Relaxed structures: R-3 ZnPtF6(01-12) on Fd-3m Si(110)

4 cells of ZnPtF6(01-12) on 5 of Si(110), with [01-1-1] along [001]; the film is strained by +0.9% and −1.7% in the plane and +0.8% along its normal. The learned potential PET-MAD placed the film on the substrate, for up to three pairs of terminations. DFT then relaxed up to 6 Å on each side of the interface, with the rest of the substrate held and the rest of the film rigid, and the same atoms of each slab alone.

The strained slab of R-3 ZnPtF6(01-12) alone (120 F, 20 Pt and 20 Zn atoms), relaxed in r2SCAN+rVV10:
160
Lattice="0 5.431 0 -19.2015 0 0 0 0 32" pbc="T T F"
F -16.455 5.161 6.949
F -11.655 5.161 6.949
F -6.854 5.162 6.949
F -2.054 5.161 6.949
F -18.015 1.653 8.089
F -13.215 1.652 8.089
F -8.414 1.653 8.089
F -3.614 1.653 8.089
F -18.735 4.376 8.115
F -13.935 4.376 8.115
F -9.134 4.376 8.115
F -4.334 4.376 8.115
Pt -17.182 5.415 8.675
Pt -12.382 5.415 8.675
Pt -7.581 5.415 8.675
Pt -2.781 5.415 8.676
Zn -14.697 2.723 8.851
Zn -9.897 2.723 8.851
Zn -5.096 2.723 8.851
Zn -0.296 2.723 8.851
F -15.621 1.025 9.208
F -10.821 1.025 9.208
F -6.02 1.025 9.209
F -1.221 1.025 9.208
F -16.364 3.729 9.227
F -11.564 3.729 9.228
F -6.763 3.73 9.228
F -1.963 3.729 9.228
F -17.932 0.266 10.502
F -13.132 0.266 10.502
F -8.331 0.267 10.502
F -3.531 0.266 10.502
F -18.742 2.977 10.643
F -13.942 2.977 10.643
F -9.142 2.977 10.643
F -4.341 2.977 10.643
F -16.314 2.231 11.775
F -11.513 2.231 11.775
F -6.713 2.231 11.775
F -1.913 2.231 11.775
F -15.54 4.903 11.802
F -10.74 4.903 11.802
F -5.939 4.903 11.802
F -1.139 4.903 11.802
Zn -17.179 0.504 12.34
Zn -12.378 0.504 12.34
Zn -7.578 0.504 12.34
Zn -2.778 0.504 12.34
Pt -14.759 3.222 12.388
Pt -9.958 3.222 12.388
Pt -5.158 3.222 12.388
Pt -0.358 3.222 12.388
F -18.801 1.527 12.944
F -14 1.527 12.944
F -9.2 1.527 12.944
F -4.4 1.527 12.944
F -18.007 4.218 12.979
F -13.206 4.218 12.979
F -8.406 4.218 12.979
F -3.606 4.218 12.979
F -16.403 0.747 14.222
F -11.603 0.747 14.222
F -6.803 0.747 14.222
F -2.002 0.747 14.222
F -15.517 3.465 14.152
F -10.717 3.465 14.152
F -5.916 3.465 14.152
F -1.116 3.465 14.152
F -17.924 2.693 15.428
F -13.124 2.693 15.428
F -8.324 2.693 15.428
F -3.523 2.693 15.428
F -18.713 5.425 15.39
F -13.912 5.425 15.39
F -9.112 5.425 15.39
F -4.312 5.425 15.39
Pt -17.163 0.993 16.001
Pt -12.363 0.993 16.001
Pt -7.562 0.993 16.001
Pt -2.762 0.993 16.001
Zn -14.763 3.707 16.004
Zn -9.963 3.707 16.004
Zn -5.162 3.707 16.004
Zn -0.362 3.707 16.004
F -15.607 1.984 16.611
F -10.806 1.984 16.611
F -6.006 1.984 16.611
F -1.206 1.984 16.611
F -16.401 4.724 16.576
F -11.6 4.724 16.576
F -6.8 4.724 16.576
F -1.999 4.724 16.576
F -17.917 1.231 17.783
F -13.117 1.231 17.783
F -8.316 1.231 17.783
F -3.516 1.231 17.783
F -18.803 3.944 17.853
F -14.003 3.944 17.853
F -9.203 3.944 17.853
F -4.402 3.944 17.853
F -16.313 3.19 19.022
F -11.512 3.19 19.022
F -6.712 3.19 19.022
F -1.912 3.19 19.022
F -15.524 0.459 19.059
F -10.724 0.459 19.059
F -5.923 0.459 19.059
F -1.123 0.459 19.059
Pt -14.763 4.193 19.617
Pt -9.963 4.193 19.617
Pt -5.163 4.193 19.617
Pt -0.362 4.193 19.617
Zn -17.146 1.478 19.663
Zn -12.346 1.478 19.663
Zn -7.545 1.478 19.663
Zn -2.745 1.478 19.663
F -18.779 2.512 20.214
F -13.979 2.512 20.214
F -9.178 2.512 20.214
F -4.378 2.512 20.214
F -18.007 5.185 20.24
F -13.207 5.185 20.24
F -8.406 5.185 20.24
F -3.606 5.185 20.24
F -15.592 4.438 21.365
F -10.791 4.438 21.365
F -5.991 4.438 21.365
F -1.191 4.438 21.365
F -16.387 1.728 21.517
F -11.586 1.728 21.517
F -6.786 1.728 21.517
F -1.986 1.728 21.517
F -18.71 0.972 22.792
F -13.91 0.972 22.792
F -9.109 0.972 22.792
F -4.309 0.972 22.792
F -17.962 3.7 22.776
F -13.161 3.7 22.776
F -8.361 3.7 22.776
F -3.561 3.7 22.776
Zn -14.838 4.703 23.154
Zn -10.038 4.703 23.154
Zn -5.237 4.703 23.154
Zn -0.437 4.703 23.154
Pt -17.154 2.012 23.337
Pt -12.354 2.012 23.337
Pt -7.553 2.012 23.337
Pt -2.753 2.012 23.337
F -16.325 0.338 23.921
F -11.525 0.338 23.921
F -6.724 0.338 23.921
F -1.924 0.338 23.921
F -15.601 3.049 23.902
F -10.8 3.049 23.902
F -6 3.049 23.902
F -1.2 3.049 23.902
F -17.889 2.257 25.06
F -13.089 2.257 25.06
F -8.289 2.257 25.06
F -3.488 2.257 25.06
